Relaxed structures: P4/nmm TaMoN(001) on Im-3m Ir3Ge7(100)

8 cells of TaMoN(001) on 1 of Ir3Ge7(100), with [1-10] along [001]; the film is strained by −0.2% and −0.2% in the plane and +0.3% along its normal. The learned potential PET-MAD placed the film on the substrate, for up to three pairs of terminations. DFT then relaxed up to 6 Å on each side of the interface, with the rest of the substrate held and the rest of the film rigid, and the same atoms of each slab alone.

The interface (42 Ge, 18 Ir, 32 Mo, 32 N and 32 Ta atoms), relaxed in r2SCAN+rVV10:
156
Lattice="8.6742 0 0 0 8.6742 0 0 0 43.2" pbc="T T F"
Ge 8.635 4.316 7.359
Ge 4.321 8.561 7.361
Ge 1.362 1.344 8.225
Ge 7.319 1.335 8.221
Ge 1.352 7.304 8.22
Ge 7.302 7.295 8.213
Ir 4.323 4.291 8.816
Ge 4.329 1.902 8.914
Ge 1.932 4.307 8.971
Ge 6.712 4.306 9.044
Ge 4.326 6.678 9.104
Ir 8.666 2.916 9.803
Ir 8.668 5.731 9.794
Ir 2.929 8.653 9.806
Ir 5.739 8.653 9.796
Ge 1.481 1.468 11.144
Ge 7.188 1.46 11.143
Ge 1.467 7.183 11.145
Ge 7.198 7.185 11.147
Ir 4.34 4.349 11.292
Ge 0.002 4.324 11.876
Ge 4.334 8.672 11.878
Ge 2.909 2.906 12.609
Ge 5.765 2.904 12.611
Ge 2.901 5.768 12.619
Ge 5.771 5.767 12.622
Ir 0 8.673 12.684
Ge 2.168 0 14.061
Ge 6.506 0 14.061
Ir 4.337 1.389 14.061
Ge 0 2.168 14.061
Ir 1.389 4.337 14.061
Ir 7.285 4.337 14.061
Ge 0 6.506 14.061
Ir 4.337 7.285 14.061
Ge 2.919 2.918 15.477
Ge 5.755 2.918 15.479
Ge 2.917 5.757 15.476
Ge 5.757 5.757 15.477
Ir 0 8.673 15.493
Ge 0 4.324 16.247
Ge 4.339 8.67 16.248
Ir 4.336 4.342 16.843
Ge 1.491 1.472 16.982
Ge 7.187 1.474 16.983
Ge 1.479 7.183 16.976
Ge 7.198 7.181 16.977
Ir 0.004 2.922 18.39
Ir 0.004 5.712 18.378
Ir 2.945 8.652 18.385
Ir 5.735 8.652 18.386
Ge 4.342 1.949 19.014
Ge 1.987 4.312 18.976
Ge 6.697 4.312 18.983
Ge 4.341 6.661 18.962
Ir 4.343 4.303 19.365
Ge 1.455 1.425 19.796
Ge 7.232 1.42 19.797
Ge 1.479 7.172 19.789
Ge 7.208 7.177 19.79
N 4.343 2.094 22.134
N 2.143 4.293 22.134
N 6.542 4.293 22.134
N 4.343 6.492 22.135
Ta 4.343 4.294 22.196
N 0.005 6.447 22.247
N 0.005 2.14 22.255
N 2.189 8.631 22.25
N 6.496 8.631 22.251
Ta 2.166 2.119 22.392
Ta 6.519 2.118 22.392
Ta 2.167 6.469 22.391
Ta 6.518 6.469 22.39
Ta 0.005 8.631 22.42
Ta 0.005 4.294 22.486
Ta 4.342 8.63 22.487
Mo 4.343 2.137 24.32
Mo 2.188 4.292 24.32
Mo 6.497 4.292 24.32
Mo 4.343 6.447 24.32
Mo 0.006 2.119 24.359
Mo 0.006 6.465 24.355
Mo 2.17 8.629 24.357
Mo 6.515 8.629 24.357
Mo 2.18 2.128 25.846
Mo 6.505 2.129 25.846
Mo 0.006 4.291 25.838
Mo 4.343 4.291 25.839
Mo 2.18 6.453 25.845
Mo 6.505 6.453 25.846
Mo 4.343 8.628 25.838
Mo 0.006 8.628 25.855
Ta 0.005 2.121 27.684
Ta 4.342 2.121 27.684
Ta 2.174 4.29 27.684
Ta 6.511 4.29 27.684
Ta 0.005 6.458 27.684
Ta 4.342 6.458 27.684
Ta 2.174 8.627 27.684
Ta 6.511 8.627 27.684
N 2.173 2.121 28.023
N 6.51 2.121 28.023
N 0.004 4.289 28.023
N 4.341 4.289 28.023
N 2.173 6.458 28.023
N 6.51 6.458 28.023
N 0.004 8.626 28.023
N 4.341 8.626 28.023
N 0.005 2.121 29.946
N 4.342 2.121 29.946
N 2.173 4.289 29.946
N 6.511 4.289 29.946
N 0.005 6.458 29.946
N 4.342 6.458 29.946
N 2.173 8.626 29.946
N 6.511 8.626 29.946
Ta 2.174 2.121 30.284
Ta 6.511 2.121 30.284
Ta 0.005 4.289 30.284
Ta 4.342 4.289 30.284
Ta 2.174 6.458 30.284
Ta 6.511 6.458 30.284
Ta 0.005 8.627 30.284
Ta 4.342 8.627 30.284
Mo 4.335 2.117 32.121
Mo 8.673 2.117 32.121
Mo 2.167 4.285 32.121
Mo 6.504 4.285 32.121
Mo 4.335 6.454 32.121
Mo 8.673 6.454 32.121
Mo 2.167 8.622 32.121
Mo 6.504 8.622 32.121
Mo 2.169 2.116 33.609
Mo 6.506 2.116 33.609
Mo 0.001 4.285 33.609
Mo 4.338 4.285 33.609
Mo 2.169 6.453 33.609
Mo 6.506 6.453 33.609
Mo 0.001 8.622 33.609
Mo 4.338 8.622 33.609
Ta 0.002 2.117 35.442
Ta 4.339 2.117 35.442
Ta 2.171 4.286 35.442
Ta 6.508 4.286 35.442
Ta 0.002 6.454 35.442
Ta 4.339 6.454 35.442
Ta 2.171 8.623 35.442
Ta 6.508 8.623 35.442
N 2.17 2.116 35.806
N 6.507 2.116 35.806
N 0.002 4.284 35.806
N 4.339 4.284 35.806
N 2.17 6.453 35.806
N 6.507 6.453 35.806
N 0.002 8.621 35.806
N 4.339 8.621 35.806

The strained slab of P4/nmm TaMoN(001) alone (32 Mo, 32 N and 32 Ta atoms), relaxed in r2SCAN+rVV10:
96
Lattice="8.6742 0 0 0 8.6742 0 0 0 26.88" pbc="T T F"
N 0.01 2.088 6.607
N 4.347 2.088 6.607
N 2.178 4.257 6.607
N 6.516 4.257 6.607
N 0.01 6.425 6.607
N 4.347 6.425 6.607
N 2.178 8.594 6.607
N 6.516 8.594 6.607
Ta 2.179 2.089 6.993
Ta 6.516 2.089 6.993
Ta 0.01 4.257 6.993
Ta 4.347 4.257 6.993
Ta 2.179 6.426 6.993
Ta 6.516 6.426 6.993
Ta 0.01 8.594 6.993
Ta 4.347 8.594 6.993
Mo 0.009 2.088 8.806
Mo 4.347 2.088 8.806
Mo 2.178 4.256 8.806
Mo 6.515 4.256 8.806
Mo 0.009 6.425 8.806
Mo 4.347 6.425 8.806
Mo 2.178 8.594 8.806
Mo 6.515 8.594 8.806
Mo 2.178 2.088 10.307
Mo 6.515 2.088 10.307
Mo 0.01 4.257 10.307
Mo 4.347 4.257 10.307
Mo 2.178 6.425 10.307
Mo 6.515 6.425 10.307
Mo 0.01 8.594 10.307
Mo 4.347 8.594 10.307
Ta 0.01 2.088 12.14
Ta 4.347 2.088 12.14
Ta 2.178 4.257 12.14
Ta 6.515 4.257 12.14
Ta 0.01 6.426 12.14
Ta 4.347 6.426 12.14
Ta 2.178 8.594 12.14
Ta 6.515 8.594 12.14
N 2.178 2.088 12.479
N 6.514 2.088 12.479
N 0.009 4.256 12.479
N 4.346 4.256 12.479
N 2.178 6.425 12.479
N 6.514 6.425 12.479
N 0.009 8.594 12.479
N 4.346 8.594 12.479
N 0.009 2.088 14.402
N 4.346 2.088 14.402
N 2.178 4.256 14.402
N 6.515 4.256 14.402
N 0.009 6.425 14.402
N 4.346 6.425 14.402
N 2.178 8.594 14.402
N 6.515 8.594 14.402
Ta 2.178 2.088 14.74
Ta 6.515 2.088 14.74
Ta 0.01 4.257 14.74
Ta 4.347 4.257 14.74
Ta 2.178 6.425 14.74
Ta 6.515 6.425 14.74
Ta 0.01 8.594 14.74
Ta 4.347 8.594 14.74
Mo 0.003 2.084 16.577
Mo 4.34 2.084 16.577
Mo 2.171 4.252 16.577
Mo 6.508 4.252 16.577
Mo 0.003 6.421 16.577
Mo 4.34 6.421 16.577
Mo 2.171 8.589 16.577
Mo 6.508 8.589 16.577
Mo 2.174 2.083 18.065
Mo 6.511 2.083 18.065
Mo 0.005 4.252 18.065
Mo 4.342 4.252 18.065
Mo 2.174 6.421 18.065
Mo 6.511 6.421 18.065
Mo 0.005 8.589 18.065
Mo 4.342 8.589 18.065
Ta 0.007 2.084 19.898
Ta 4.344 2.084 19.898
Ta 2.175 4.253 19.898
Ta 6.512 4.253 19.898
Ta 0.007 6.421 19.898
Ta 4.344 6.421 19.898
Ta 2.175 8.59 19.898
Ta 6.512 8.59 19.898
N 2.175 2.083 20.262
N 6.512 2.083 20.262
N 0.006 4.251 20.262
N 4.343 4.251 20.262
N 2.175 6.42 20.262
N 6.512 6.42 20.262
N 0.006 8.588 20.262
N 4.343 8.588 20.262

The interface (42 Ge, 18 Ir, 32 Mo, 32 N and 32 Ta atoms), relaxed in r2SCAN+rVV10:
156
Lattice="8.6742 0 0 0 8.6742 0 0 0 43.2" pbc="T T F"
Ge 8.178 4.308 7.303
Ge 1.31 1.341 8.112
Ge 7.232 1.348 8.109
Ge 7.206 7.249 8.116
Ge 1.312 7.273 8.119
Ge 1.755 4.296 8.537
Ir 4.127 4.261 8.582
Ge 4.233 1.896 8.88
Ge 4.233 6.633 9.088
Ge 6.475 4.301 9.358
Ir 8.572 2.919 9.684
Ir 8.575 5.707 9.681
Ir 2.879 8.641 9.68
Ir 5.673 8.643 9.661
Ge 7.151 1.426 11.019
Ge 1.432 1.483 10.992
Ge 1.416 7.154 11
Ge 7.171 7.215 11.029
Ir 4.408 4.361 11.087
Ge 4.291 8.67 11.748
Ge 0.019 4.317 11.75
Ge 2.927 2.925 12.415
Ge 2.918 5.751 12.436
Ir -0.001 -0.001 12.541
Ge 5.767 2.902 12.475
Ge 5.777 5.776 12.488
Ge 2.168 0 13.922
Ge 6.506 0 13.922
Ir 4.337 1.389 13.922
Ge 0 2.168 13.922
Ir 1.389 4.337 13.922
Ir 7.285 4.337 13.922
Ge 0 6.506 13.922
Ir 4.337 7.285 13.922
Ge 2.915 2.907 15.345
Ge 2.914 5.766 15.348
Ir 0.003 8.672 15.326
Ge 5.759 2.905 15.358
Ge 5.76 5.768 15.361
Ge 0 4.329 16.068
Ge 4.339 8.671 16.145
Ge 1.506 1.435 16.841
Ge 7.175 1.429 16.845
Ir 4.336 4.336 16.773
Ge 1.494 7.224 16.841
Ge 7.187 7.231 16.845
Ir 0.001 2.901 18.144
Ir 0.001 5.746 18.146
Ge 2.228 4.32 18.292
Ge 6.452 4.319 18.311
Ir 2.95 8.659 18.292
Ir 5.734 8.659 18.311
Ge 4.33 1.945 19.107
Ge 4.328 6.687 19.081
Ir 4.339 4.314 19.508
Ge 1.442 1.434 19.742
Ge 7.211 1.472 19.734
Ge 7.173 7.124 19.73
Ge 1.471 7.17 19.738
Ge 0.066 4.317 20.077
N 4.369 2.101 22.213
N 4.369 6.503 22.215
N 0.031 2.135 22.341
N 2.188 4.302 22.264
Ta 4.37 4.303 22.252
N 6.549 4.302 22.258
N 0.031 6.473 22.34
N 2.214 8.64 22.29
N 6.527 8.64 22.29
Ta 2.19 2.128 22.464
Ta 6.547 2.128 22.465
Ta 2.19 6.477 22.465
Ta 6.547 6.478 22.466
Ta 0.033 8.64 22.495
Ta 0.031 4.303 22.603
Ta 4.369 8.639 22.576
Mo 0.032 2.122 24.45
Mo 4.368 2.145 24.395
Mo 2.219 4.301 24.422
Mo 6.518 4.301 24.421
Mo 0.032 6.481 24.449
Mo 4.368 6.457 24.396
Mo 2.195 8.639 24.42
Mo 6.543 8.639 24.421
Mo 2.207 2.135 25.929
Mo 6.53 2.135 25.929
Mo 0.031 4.301 25.931
Mo 4.368 4.301 25.925
Mo 2.207 6.467 25.929
Mo 6.53 6.466 25.929
Mo 0.031 8.638 25.936
Mo 4.368 8.638 25.915
Ta 0.031 2.132 27.768
Ta 4.368 2.132 27.768
Ta 2.2 4.3 27.768
Ta 6.537 4.3 27.768
Ta 0.031 6.469 27.768
Ta 4.368 6.469 27.768
Ta 2.2 8.637 27.768
Ta 6.537 8.637 27.768
N 2.199 2.131 28.107
N 6.536 2.131 28.107
N 0.03 4.3 28.107
N 4.367 4.3 28.107
N 2.199 6.468 28.107
N 6.536 6.468 28.107
N 0.03 8.637 28.107
N 4.367 8.637 28.107
N 0.031 2.131 30.03
N 4.368 2.131 30.03
N 2.199 4.3 30.03
N 6.536 4.3 30.03
N 0.031 6.468 30.03
N 4.368 6.468 30.03
N 2.199 8.637 30.03
N 6.536 8.637 30.03
Ta 2.2 2.131 30.368
Ta 6.537 2.131 30.368
Ta 0.031 4.3 30.368
Ta 4.368 4.3 30.368
Ta 2.2 6.468 30.368
Ta 6.537 6.468 30.368
Ta 0.031 8.637 30.368
Ta 4.368 8.637 30.368
Mo 0.024 2.127 32.205
Mo 4.361 2.127 32.205
Mo 2.193 4.296 32.205
Mo 6.53 4.296 32.205
Mo 0.024 6.464 32.205
Mo 4.361 6.464 32.205
Mo 2.193 8.633 32.205
Mo 6.53 8.633 32.205
Mo 2.195 2.127 33.693
Mo 6.532 2.127 33.693
Mo 0.027 4.295 33.693
Mo 4.364 4.295 33.693
Mo 2.195 6.464 33.693
Mo 6.532 6.464 33.693
Mo 0.027 8.633 33.693
Mo 4.364 8.633 33.693
Ta 0.028 2.128 35.526
Ta 4.365 2.128 35.526
Ta 2.197 4.296 35.526
Ta 6.534 4.296 35.526
Ta 0.028 6.465 35.526
Ta 4.365 6.465 35.526
Ta 2.197 8.633 35.526
Ta 6.534 8.633 35.526
N 2.196 2.126 35.89
N 6.533 2.126 35.89
N 0.028 4.295 35.89
N 4.365 4.295 35.89
N 2.196 6.463 35.89
N 6.533 6.463 35.89
N 0.028 8.632 35.89
N 4.365 8.632 35.89

The interface (42 Ge, 18 Ir, 32 Mo, 32 N and 32 Ta atoms), relaxed in r2SCAN+rVV10:
156
Lattice="8.6742 0 0 0 8.6742 0 0 0 40.96" pbc="T T F"
Ge 2.939 2.933 6.504
Ge 5.723 2.949 6.515
Ge 2.955 5.711 6.507
Ge 5.745 5.734 6.502
Ir 0.002 8.661 6.986
Ge 8.673 6.282 7.325
Ge 2.38 8.668 7.347
Ge 8.67 2.367 7.363
Ge 6.299 8.667 7.359
Ir 4.339 1.39 8.062
Ir 1.391 4.332 8.057
Ir 7.281 4.333 8.065
Ir 4.335 7.276 8.057
Ge 2.863 2.857 9.393
Ge 5.809 2.861 9.393
Ge 2.865 5.802 9.387
Ge 5.81 5.807 9.391
Ir 8.672 0.003 9.492
Ge 0 4.331 10.135
Ge 4.337 8.667 10.134
Ge 1.425 1.42 10.845
Ge 7.246 1.424 10.845
Ge 1.423 7.246 10.838
Ge 7.25 7.247 10.84
Ir 4.337 4.338 10.914
Ir 2.948 0 12.304
Ir 5.726 0 12.304
Ge 4.337 2.168 12.304
Ir 0 2.948 12.304
Ge 2.168 4.337 12.304
Ge 6.506 4.337 12.304
Ir 0 5.726 12.304
Ge 4.337 6.506 12.304
Ir 4.339 4.337 13.675
Ge 1.426 1.427 13.765
Ge 7.246 1.427 13.761
Ge 1.426 7.247 13.764
Ge 7.246 7.248 13.76
Ge 4.337 0 14.47
Ge 8.671 4.337 14.47
Ge 2.883 2.893 15.193
Ge 5.788 2.878 15.197
Ge 2.884 5.782 15.193
Ge 5.787 5.797 15.196
Ir 8.672 0.001 15.281
Ir 4.328 1.418 16.569
Ir 1.413 4.338 16.573
Ir 7.253 4.338 16.565
Ir 4.329 7.257 16.569
Ge 2.112 0.003 16.882
Ge 6.555 0.001 16.865
Ge 8.654 2.116 16.874
Ge 8.652 6.558 16.875
Ge 2.75 2.76 18.14
Ge 2.73 5.936 18.138
Ir 8.671 0 18.171
Ge 5.755 2.909 18.174
Ge 5.764 5.776 18.171
Ge 4.445 0.001 18.548
Ge 8.655 4.322 18.549
N 0.018 2.179 20.819
N 0.018 6.491 20.817
Ta 0.019 8.673 20.77
N 2.201 8.673 20.812
N 6.514 8.673 20.824
N 4.356 2.173 20.858
N 2.196 4.336 20.851
N 6.521 4.336 20.865
N 4.356 6.498 20.857
Ta 2.191 2.171 21.016
Ta 6.521 2.171 21.021
Ta 4.36 4.335 21.044
Ta 2.191 6.5 21.015
Ta 6.521 6.501 21.02
Ta 0.019 4.335 21.113
Ta 4.357 8.673 21.112
Mo 0.018 2.158 22.972
Mo 4.355 2.176 22.984
Mo 2.195 4.336 22.981
Mo 6.516 4.336 22.987
Mo 0.018 6.514 22.971
Mo 4.355 6.496 22.983
Mo 2.176 8.673 22.969
Mo 6.533 8.673 22.973
Mo 2.183 2.165 24.484
Mo 6.526 2.165 24.486
Mo 0.018 4.336 24.48
Mo 4.354 4.336 24.487
Mo 2.183 6.507 24.484
Mo 6.526 6.507 24.485
Mo 0.018 8.673 24.482
Mo 4.354 8.673 24.48
Ta 0.017 2.168 26.325
Ta 4.354 2.168 26.325
Ta 2.186 4.336 26.325
Ta 6.523 4.336 26.325
Ta 0.017 6.505 26.325
Ta 4.354 6.505 26.325
Ta 2.186 8.673 26.325
Ta 6.523 8.673 26.325
N 2.185 2.167 26.663
N 6.522 2.167 26.663
N 0.017 4.336 26.663
N 4.354 4.336 26.663
N 2.185 6.504 26.663
N 6.522 6.504 26.663
N 0.017 8.673 26.663
N 4.354 8.673 26.663
N 0.017 2.167 28.586
N 4.354 2.167 28.586
N 2.186 4.336 28.586
N 6.523 4.336 28.586
N 0.017 6.504 28.586
N 4.354 6.504 28.586
N 2.186 8.673 28.586
N 6.523 8.673 28.586
Ta 2.186 2.167 28.924
Ta 6.523 2.167 28.924
Ta 0.017 4.336 28.924
Ta 4.355 4.336 28.924
Ta 2.186 6.504 28.924
Ta 6.523 6.504 28.924
Ta 0.017 8.673 28.924
Ta 4.355 8.673 28.924
Mo 0.011 2.163 30.761
Mo 4.348 2.163 30.761
Mo 2.179 4.332 30.761
Mo 6.516 4.332 30.761
Mo 0.011 6.5 30.761
Mo 4.348 6.5 30.761
Mo 2.179 8.669 30.761
Mo 6.516 8.669 30.761
Mo 2.182 2.163 32.249
Mo 6.519 2.163 32.249
Mo 0.013 4.331 32.249
Mo 4.35 4.331 32.249
Mo 2.182 6.5 32.249
Mo 6.519 6.5 32.249
Mo 0.013 8.668 32.249
Mo 4.35 8.668 32.249
Ta 0.014 2.164 34.082
Ta 4.351 2.164 34.082
Ta 2.183 4.332 34.082
Ta 6.52 4.332 34.082
Ta 0.014 6.501 34.082
Ta 4.351 6.501 34.082
Ta 2.183 8.669 34.082
Ta 6.52 8.669 34.082
N 2.182 2.162 34.446
N 6.519 2.162 34.446
N 0.014 4.331 34.446
N 4.351 4.331 34.446
N 2.182 6.499 34.446
N 6.519 6.499 34.446
N 0.014 8.668 34.446
N 4.351 8.668 34.446
